Relaxed point defects in GaAs (F-43m)

Each is one defect in a periodic cell, named by the atoms that it adds and removes. Nearby atoms may have rearranged, and its site needn't be the most stable one. Unless it was free, the lattice is the bulk crystal's, which may come from another functional.

As in place of one Ga atom (As65Ga63, charge +2), relaxed in r2SCAN:
128
Lattice="-11.3329 0 11.3329 0 11.3329 11.3329 -11.3329 11.3329 0" pbc="T T T"
Ga -5.669 5.669 0.014
Ga -2.864 2.865 0.053
Ga -8.472 8.47 0.062
Ga -5.675 2.843 2.845
Ga -8.483 5.651 2.849
Ga -2.845 5.676 2.845
Ga -5.654 8.483 2.847
Ga -2.857 0.055 2.859
Ga -0.055 2.862 2.862
Ga -11.269 8.472 2.86
Ga -8.469 11.271 2.864
As -4.25 4.25 4.253
As -7.079 7.079 4.255
As -9.911 9.913 4.279
As -12.748 12.75 4.274
Ga -5.666 0.009 5.666
Ga -8.486 2.842 5.656
Ga -2.845 2.842 5.678
Ga -11.316 5.668 5.663
Ga -5.665 5.662 5.67
Ga -0.014 5.669 5.668
Ga -14.162 8.505 5.67
Ga -8.486 8.484 5.681
Ga -2.846 8.484 5.654
Ga -11.332 11.333 5.692
Ga -5.667 11.315 5.665
Ga -8.504 14.165 5.675
As -7.081 4.25 7.084
As -9.917 7.086 7.089
As -4.252 7.08 7.082
As -12.751 9.914 7.089
As -7.087 9.918 7.088
As -15.579 12.747 7.086
As -9.913 12.753 7.089
As -12.747 15.577 7.086
Ga -8.476 0.053 8.474
Ga -5.656 2.841 8.489
Ga -11.278 2.863 8.469
Ga -14.165 5.677 8.498
Ga -8.488 5.676 8.49
Ga -2.846 5.651 8.486
Ga -16.993 8.503 8.499
Ga -11.33 8.504 8.504
Ga -5.678 8.486 8.488
Ga -0.062 8.474 8.473
Ga -14.163 11.335 8.503
Ga -8.503 11.33 8.505
Ga -2.862 11.275 8.468
Ga -11.336 14.161 8.504
Ga -5.677 14.167 8.5
Ga -8.504 16.992 8.501
As -9.918 4.274 9.917
As -12.754 7.09 9.912
As -7.087 7.087 9.918
As -15.578 9.913 9.913
As -9.917 9.919 9.917
As -4.275 9.916 9.913
As -18.393 12.749 9.917
As -12.748 12.748 9.917
As -7.088 12.754 9.913
As -15.579 15.577 9.917
As -9.912 15.577 9.913
As -12.751 18.387 9.913
As -11.334 0.009 11.329
Ga -8.474 2.86 11.278
Ga -11.334 5.694 11.332
Ga -5.664 5.668 11.318
Ga -14.163 8.503 11.336
Ga -8.503 8.505 11.33
Ga -2.855 8.475 11.271
Ga -16.975 11.331 11.332
Ga -11.333 11.333 11.333
Ga -5.69 11.335 11.332
Ga -14.162 14.161 11.329
Ga -8.502 14.162 11.337
Ga -11.331 16.973 11.332
As -12.749 4.274 12.749
As -15.578 7.086 12.749
As -12.749 9.917 12.748
As -9.916 12.749 12.748
As -4.271 12.751 12.748
As -7.084 15.578 12.749
As -9.914 7.091 12.751
As -18.388 9.913 12.754
As -7.088 9.916 12.751
As -21.225 12.766 12.775
As -15.576 12.751 12.751
As -18.417 15.582 12.755
As -12.75 15.576 12.751
As -15.573 18.425 12.753
As -9.911 18.386 12.754
As -12.76 21.23 12.765
Ga -8.502 5.675 14.161
Ga -11.337 8.504 14.162
Ga -5.671 8.505 14.16
Ga -14.162 11.328 14.161
Ga -8.502 11.337 14.162
Ga -16.99 14.164 14.159
Ga -11.328 14.162 14.161
Ga -14.161 16.993 14.158
As -12.749 7.086 15.578
As -15.579 9.916 15.578
As -9.913 9.915 15.575
As -7.084 12.749 15.58
As -18.418 12.761 15.579
As -12.753 12.753 15.575
As -21.24 15.584 15.582
As -15.583 15.588 15.579
As -9.915 15.577 15.58
As -18.414 18.419 15.581
As -12.756 18.423 15.573
As -15.577 21.245 15.577
Ga -8.502 8.504 16.991
Ga -11.333 11.333 16.972
Ga -14.163 14.166 16.986
Ga -17 17.002 16.994
As -12.753 9.915 18.387
As -15.581 12.762 18.416
As -9.917 12.75 18.391
As -18.416 15.589 18.412
As -12.759 15.584 18.414
As -21.243 18.425 18.423
As -15.585 18.418 18.41
As -18.422 21.244 18.42
As -12.776 12.773 21.222
As -15.584 15.586 21.237
As -18.424 18.424 21.24
As -21.233 21.226 21.235

Ga in place of one As atom (As63Ga65, charge -2), relaxed in r2SCAN:
128
Lattice="-11.3329 0 11.3329 0 11.3329 11.3329 -11.3329 11.3329 0" pbc="T T T"
Ga -5.66 2.828 2.832
Ga -8.508 5.677 2.831
Ga -11.344 8.525 2.846
Ga -14.145 11.326 2.845
As -7.086 7.091 4.247
As -4.249 4.252 4.251
As -9.898 9.915 4.255
As -12.763 12.771 4.264
Ga -11.341 11.326 5.642
Ga -8.505 2.829 5.679
Ga -11.34 5.668 5.679
Ga -5.674 5.666 5.659
Ga -14.168 8.496 5.676
Ga -8.521 8.505 5.663
Ga -16.997 11.326 5.674
Ga -14.168 14.153 5.669
As -7.082 4.252 7.085
As -9.913 7.085 7.085
As -4.25 7.085 7.078
As -12.746 9.916 7.088
As -7.084 9.919 7.078
As -15.582 12.75 7.084
As -9.919 12.75 7.069
As -12.751 15.586 7.082
Ga -11.333 2.834 8.541
Ga -14.163 5.661 8.51
Ga -8.515 5.668 8.5
Ga -16.999 8.498 8.507
Ga -11.336 8.491 8.501
Ga -5.669 8.507 8.5
Ga -19.827 11.328 8.529
Ga -14.169 11.328 8.499
Ga -8.505 11.338 8.49
Ga -16.995 14.153 8.497
Ga -11.329 14.162 8.491
Ga -14.162 17.001 8.503
As -9.881 4.255 9.917
As -12.74 7.075 9.928
As -7.08 7.084 9.915
As -15.58 9.917 9.922
As -9.914 9.913 9.917
As -4.247 9.918 9.917
As -7.081 12.748 9.917
As -18.401 12.772 9.905
As -12.752 12.753 9.917
As -15.582 15.586 9.915
As -9.92 15.587 9.917
As -12.749 18.422 9.918
Ga -14.13 2.834 11.335
Ga -11.331 5.628 11.337
Ga -16.993 5.668 11.33
Ga -19.827 8.53 11.329
Ga -14.167 8.492 11.331
Ga -8.503 8.488 11.339
Ga -17.025 11.328 11.33
Ga -11.335 11.331 11.332
Ga -5.656 11.338 11.341
Ga -14.177 14.163 11.341
Ga -8.498 14.169 11.331
Ga -16.997 17.002 11.349
Ga -11.328 17.013 11.342
Ga -22.606 11.378 11.402
Ga -19.87 14.108 11.383
Ga -14.166 19.835 11.351
Ga -21.249 12.768 12.741
As -18.409 15.593 12.724
As -12.751 15.587 12.75
As -15.583 18.417 12.749
As -12.76 21.244 12.734
As -12.753 4.254 12.784
As -15.583 7.084 12.754
As -9.917 7.069 12.753
As -18.412 9.916 12.773
As -12.75 9.915 12.752
As -7.081 9.914 12.75
As -15.599 12.75 12.752
As -9.916 12.751 12.751
As -4.234 12.751 12.755
As -7.082 15.586 12.753
As -9.916 18.439 12.754
Ga -17.002 8.505 14.147
Ga -19.9 11.391 14.103
Ga -22.615 14.102 14.121
Ga -14.166 5.667 14.15
Ga -11.328 8.491 14.166
Ga -14.174 11.339 14.164
Ga -8.498 11.331 14.169
Ga -17.03 14.171 14.171
Ga -11.335 14.169 14.17
Ga -19.83 16.969 14.171
Ga -14.173 17.001 14.174
Ga -16.998 19.825 14.172
As -12.751 7.083 15.586
As -15.59 9.921 15.582
As -9.915 9.915 15.589
As -18.42 12.725 15.58
As -7.083 12.749 15.589
As -12.75 12.751 15.589
As -21.278 15.589 15.588
As -15.587 15.58 15.585
As -9.917 15.585 15.59
As -18.418 18.409 15.582
As -12.754 18.413 15.589
As -15.584 21.244 15.586
Ga -14.163 8.511 16.994
Ga -11.328 11.338 17.013
Ga -17.006 11.358 16.995
Ga -19.831 14.17 16.969
Ga -14.171 14.171 17.01
Ga -22.648 17 16.999
Ga -17.001 16.997 17.006
Ga -19.827 19.825 17.005
As -12.749 9.919 18.423
As -15.583 12.745 18.418
As -9.916 12.751 18.438
As -18.42 15.575 18.416
As -12.746 15.576 18.428
As -21.252 18.417 18.418
As -15.582 18.41 18.426
As -18.416 21.247 18.42
Ga -14.163 11.356 19.839
Ga -16.994 14.168 19.83
Ga -19.829 17.002 19.829
Ga -22.647 19.835 19.836
As -21.272 21.247 21.246
As -12.745 12.718 21.258
As -15.578 15.573 21.258
As -18.418 18.413 21.254
